Relaxed surfaces of Ta4GaC2 (Cmcm)

Miller indices refer to the conventional cell with roughly a = 3.3 Å, b = 10.6 Å, c = 11.2 Å. A slab's termination, or an adsorbate's site, needn't be the most stable one. Unless it was free, the lattice is the bulk crystal's, which may come from another functional.

A (130) slab (16 C, 8 Ga and 32 Ta atoms), relaxed in RPBE:
56
Lattice="7.2777 0 0 0 11.2185 0 0 0 23.6837" pbc="T T F"
Ga 6.942 8.414 7.131
Ta 2.238 8.414 7.781
Ta 4.813 6.844 7.91
Ta 4.813 9.983 7.91
C 2.683 6.282 7.966
C 2.683 10.545 7.966
C 5.605 0.723 8.323
C 5.605 4.887 8.323
Ga 1.34 2.805 8.367
Ta 0.47 5.673 8.39
Ta 0.47 11.155 8.39
Ta 3.511 1.222 8.722
Ta 3.511 4.387 8.722
Ta 6.032 2.805 8.844
Ta 0.057 8.414 9.95
Ga 4.731 8.414 9.97
Ta 2.601 6.806 10.189
Ta 2.601 10.022 10.189
C 0.458 6.302 10.456
C 0.458 10.526 10.456
Ta 5.543 5.655 10.662
Ta 5.543 11.173 10.662
C 3.372 0.714 10.846
C 3.372 4.895 10.846
Ta 1.246 1.25 11.124
Ta 1.246 4.359 11.124
Ta 3.814 2.805 11.178
Ga 6.403 2.805 11.372
Ga 2.495 8.414 12.311
Ta 5.084 8.414 12.506
Ta 0.374 6.859 12.56
Ta 0.374 9.969 12.56
C 5.526 6.323 12.837
C 5.526 10.504 12.837
Ta 3.354 0.046 13.021
Ta 3.354 5.563 13.021
C 1.162 0.692 13.228
C 1.162 4.917 13.228
Ta 6.296 1.197 13.494
Ta 6.296 4.412 13.494
Ta 1.563 2.805 13.733
Ga 4.166 2.805 13.714
Ta 2.865 8.414 14.84
Ta 5.387 6.832 14.961
Ta 5.387 9.996 14.961
Ta 1.149 0.064 15.294
Ta 1.149 5.546 15.294
Ga 0.279 8.414 15.317
C 3.292 6.332 15.361
C 3.292 10.496 15.361
C 6.215 0.673 15.717
C 6.215 4.936 15.717
Ta 4.085 1.235 15.774
Ta 4.085 4.374 15.774
Ta 6.66 2.805 15.903
Ga 1.955 2.805 16.553

A (130) slab with H added as an adsorbate (16 C, 8 Ga, 1 H and 32 Ta atoms), relaxed in RPBE with the first 28 atoms held:
57
Lattice="7.2777 0 0 0 11.2185 0 0 0 23.6837" pbc="T T F"
Ga 6.942 8.414 5.881
Ta 2.238 8.414 6.531
C 2.683 6.282 6.716
Ta 4.813 6.844 6.66
Ta 4.813 9.983 6.66
C 2.683 10.545 6.716
C 5.605 0.723 7.073
Ga 1.34 2.805 7.117
C 5.605 4.887 7.073
Ta 0.47 5.673 7.14
Ta 0.47 11.155 7.14
Ta 3.511 1.222 7.472
Ta 3.511 4.387 7.472
Ta 6.032 2.805 7.594
Ta 0.057 8.414 8.7
Ga 4.731 8.414 8.72
Ta 2.601 6.806 8.939
Ta 2.601 10.022 8.939
C 0.458 6.302 9.206
C 0.458 10.526 9.206
Ta 5.543 5.655 9.412
Ta 5.543 11.173 9.412
C 3.372 0.714 9.596
C 3.372 4.895 9.596
Ta 1.246 1.25 9.874
Ta 3.814 2.805 9.928
Ta 1.246 4.359 9.874
Ga 6.403 2.805 10.122
Ga 2.49 8.414 11.061
Ta 0.369 6.858 11.309
Ta 5.08 8.414 11.252
Ta 0.369 9.97 11.309
C 5.521 6.322 11.589
C 5.521 10.506 11.589
Ta 3.351 0.053 11.775
Ta 3.351 5.556 11.775
C 1.152 0.691 11.977
C 1.152 4.918 11.977
Ta 6.283 1.206 12.245
Ta 6.283 4.403 12.245
Ta 1.563 2.805 12.45
Ga 4.151 2.805 12.472
Ta 2.852 8.414 13.589
Ta 5.378 6.833 13.71
Ta 5.378 9.995 13.71
Ta 1.146 0.106 14.049
Ta 1.146 5.503 14.05
C 3.279 6.336 14.098
Ga 0.268 8.414 14.063
C 3.279 10.492 14.098
C 6.212 0.658 14.46
Ta 4.07 1.225 14.539
Ta 4.07 4.385 14.539
C 6.212 4.951 14.46
Ta 6.614 2.805 14.677
Ga 1.894 2.805 15.239
H 4.84 2.805 15.599

A (130) slab with H added as an adsorbate (16 C, 8 Ga, 1 H and 32 Ta atoms), relaxed in RPBE with the first 28 atoms held:
57
Lattice="7.2777 0 0 0 11.2185 0 0 0 23.6837" pbc="T T F"
Ga 6.942 8.414 5.881
Ta 2.238 8.414 6.531
C 2.683 6.282 6.716
Ta 4.813 6.844 6.66
Ta 4.813 9.983 6.66
C 2.683 10.545 6.716
C 5.605 0.723 7.073
Ga 1.34 2.805 7.117
C 5.605 4.887 7.073
Ta 0.47 5.673 7.14
Ta 0.47 11.155 7.14
Ta 3.511 1.222 7.472
Ta 3.511 4.387 7.472
Ta 6.032 2.805 7.594
Ta 0.057 8.414 8.7
Ga 4.731 8.414 8.72
Ta 2.601 6.806 8.939
Ta 2.601 10.022 8.939
C 0.458 6.302 9.206
C 0.458 10.526 9.206
Ta 5.543 5.655 9.412
Ta 5.543 11.173 9.412
C 3.372 0.714 9.596
C 3.372 4.895 9.596
Ta 1.246 1.25 9.874
Ta 3.814 2.805 9.928
Ta 1.246 4.359 9.874
Ga 6.403 2.805 10.122
Ga 2.492 8.414 11.076
Ta 0.361 6.858 11.312
Ta 5.076 8.414 11.258
Ta 0.361 9.97 11.312
C 5.519 6.325 11.607
C 5.519 10.503 11.607
Ta 3.349 0.048 11.77
Ta 3.349 5.561 11.77
C 1.154 0.693 11.973
C 1.154 4.916 11.973
Ta 6.29 1.209 12.233
Ta 6.29 4.4 12.233
Ga 4.152 2.805 12.45
Ta 1.553 2.805 12.488
Ta 2.866 8.414 13.609
Ta 5.368 6.817 13.737
Ta 5.368 10.011 13.737
Ta 1.133 0.064 14.031
Ta 1.134 5.546 14.03
Ga 0.281 8.414 14.012
C 3.253 6.289 14.093
C 3.253 10.539 14.093
C 6.193 0.691 14.446
C 6.193 4.919 14.446
Ta 4.061 1.259 14.514
Ta 4.061 4.351 14.514
H 4.622 8.414 14.608
Ta 6.654 2.805 14.669
Ga 1.931 2.805 15.318
